Relaxed surfaces of LaZn2 (Imma)

Miller indices refer to the conventional cell with roughly a = 4.7 Å, b = 7.6 Å, c = 7.5 Å. A slab's termination, or an adsorbate's site, needn't be the most stable one. Unless it was free, the lattice is the bulk crystal's, which may come from another functional.

A (011) slab with N added as an adsorbate (La8NZn16), relaxed in RPBE with the first 12 atoms held:
25
Lattice="2.37 5.4604 0 -7.1099 5.4604 0 0 0 24.2046" pbc="T T F"
La -2.37 4.121 6.658
La -4.74 9.581 6.658
Zn 0 2 6.81
Zn -2.37 7.461 6.81
Zn -4.74 6.435 7.421
Zn 0 6.435 7.421
Zn -4.74 4.096 8.706
Zn 0 4.096 8.706
La 0 0.958 9.72
Zn -2.37 3.151 9.652
La -2.37 6.418 9.72
Zn -4.74 8.611 9.652
La -0.059 4.141 11.93
La -4.714 4.057 11.954
Zn -2.369 1.87 12.138
Zn -4.749 7.294 12.061
Zn 0.019 0.84 12.974
Zn -2.403 6.35 13.009
Zn -4.712 9.334 14.141
Zn -2.37 4.02 14.264
Zn 0.007 3.101 14.874
Zn -2.352 8.423 14.887
La 0.144 6.316 15.249
N 0 1.123 15.254
La -4.901 6.247 15.273
